Relaxed surfaces of Hf4ScTaO12 (P21)

Miller indices refer to the conventional cell with roughly a = 15.3 Å, b = 5.2 Å, c = 5.3 Å, beta = 99.3°. A slab's termination, or an adsorbate's site, needn't be the most stable one. Unless it was free, the lattice is the bulk crystal's, which may come from another functional.

A (30-1) slab (16 Hf, 48 O, 4 Sc and 4 Ta atoms), relaxed in RPBE:
72
Lattice="5.2047 0 0 0 20.3745 0 0 0 22.8074" pbc="T T F"
O 0.574 14.927 7.179
O 0.316 1.156 7.437
O 0.145 7.87 7.412
Sc 0.423 13.142 8.041
O 3.271 10.185 8.216
O 1.402 17.801 8.275
O 1.255 4.073 8.412
Hf 0.317 19.741 8.399
Hf 0.15 6.064 8.464
O 0.647 10.917 8.471
O 4.123 18.151 8.487
Hf 0.089 16.266 8.573
O 3.988 4.448 8.66
Ta 4.833 9.228 8.713
Hf 5.164 2.578 8.853
O 2.063 12.901 9.147
O 4.527 14.15 9.268
O 1.985 19.981 9.5
O 1.778 6.264 9.551
O 4.361 7.356 9.623
O 4.589 0.553 9.703
Ta 2.262 10.966 9.928
O 1.518 15.807 10.033
Hf 2.623 17.927 10.004
Hf 2.47 4.327 10.148
O 1.246 9.075 10.093
O 1.429 2.364 10.389
O 4.002 16.319 10.417
Hf 2.949 14.214 10.522
O 3.739 9.609 10.565
O 3.93 2.764 10.704
Sc 2.696 7.582 10.83
Hf 2.943 0.76 10.904
O 3.469 12.22 11.08
O 0.947 11.262 11.327
O 0.947 18.027 11.35
O 3.55 5.546 11.48
O 3.549 19.155 11.458
O 0.867 4.588 11.728
Hf 0.34 16.048 11.903
Sc 0.094 9.226 11.978
O 1.328 14.044 12.103
O 1.137 7.199 12.243
Hf 0.347 2.593 12.286
O 1.4 0.489 12.39
O 4.032 14.443 12.419
O 3.848 7.733 12.715
Hf 5.072 12.481 12.659
O 4.12 1.001 12.774
Hf 0.02 19.256 12.804
Ta 4.865 5.842 12.879
O 1.987 16.255 13.104
O 1.759 9.452 13.185
O 4.38 10.544 13.257
O 4.587 17.201 13.307
O 1.925 2.658 13.54
O 4.665 3.907 13.661
Hf 2.562 14.23 13.954
Ta 2.231 7.58 14.095
O 1.385 12.36 14.147
Hf 2.692 0.542 14.235
O 3.25 5.891 14.336
Hf 2.753 10.744 14.343
O 1.521 19.032 14.321
O 3.857 12.735 14.395
Hf 2.919 17.441 14.409
O 4.004 19.381 14.532
O 0.668 6.623 14.591
Sc 3.025 3.666 14.767
O 2.747 8.938 15.395
O 2.919 15.652 15.37
O 3.176 1.881 15.629

A (30-1) slab with H added as an adsorbate (1 H, 16 Hf, 48 O, 4 Sc and 4 Ta atoms, net moment 1 μB), relaxed in RPBE with the first 39 atoms held:
73
Lattice="5.2047 0 0 0 20.3745 0 0 0 22.8074" pbc="T T F"
O 0.574 14.927 5.929
O 0.316 1.156 6.187
O 0.145 7.87 6.162
Sc 0.423 13.142 6.791
O 3.271 10.185 6.966
O 1.402 17.801 7.025
Hf 0.317 19.741 7.149
O 1.255 4.073 7.162
Hf 0.15 6.064 7.214
O 0.647 10.917 7.221
O 4.123 18.151 7.237
Hf 0.089 16.266 7.323
O 3.988 4.448 7.41
Ta 4.833 9.228 7.463
Hf 5.164 2.578 7.603
O 2.063 12.901 7.897
O 4.527 14.15 8.018
O 1.778 6.264 8.301
O 1.985 19.981 8.25
O 4.361 7.356 8.373
O 4.589 0.553 8.453
Ta 2.262 10.966 8.678
O 1.246 9.075 8.843
O 1.518 15.807 8.783
Hf 2.623 17.927 8.754
Hf 2.47 4.327 8.898
O 1.429 2.364 9.139
O 4.002 16.319 9.167
O 3.739 9.609 9.315
Hf 2.949 14.214 9.272
O 3.93 2.764 9.454
Sc 2.696 7.582 9.58
Hf 2.943 0.76 9.654
O 3.469 12.22 9.83
O 0.947 11.262 10.077
O 0.947 18.027 10.1
O 3.55 5.546 10.23
O 3.549 19.155 10.208
O 0.867 4.588 10.478
Hf 0.339 16.03 10.645
Sc 0.085 9.227 10.731
O 1.33 14.05 10.843
O 1.127 7.228 10.993
O 1.383 0.464 11.12
Hf 0.334 2.647 11.078
O 4.031 14.449 11.166
Hf 5.069 12.476 11.4
O 4.076 1.008 11.531
O 3.827 7.771 11.457
Hf 5.197 19.241 11.528
Ta 4.853 5.891 11.644
O 1.973 16.256 11.863
O 1.735 9.5 11.956
O 4.371 10.565 12.006
O 4.58 17.2 12.051
O 4.607 3.937 12.411
O 1.768 2.532 12.539
Hf 2.556 14.226 12.706
Hf 2.61 0.479 12.913
Ta 2.21 7.648 12.859
O 1.379 12.398 12.905
O 3.206 5.927 13.061
Hf 2.753 10.775 13.106
O 1.505 19.031 13.058
O 3.859 12.755 13.151
Hf 2.92 17.423 13.16
O 0.638 6.719 13.35
O 3.984 19.381 13.287
Sc 2.944 3.876 13.491
O 2.923 15.658 14.13
O 2.755 8.994 14.164
O 3.165 1.777 14.494
H 3.773 1.521 15.204
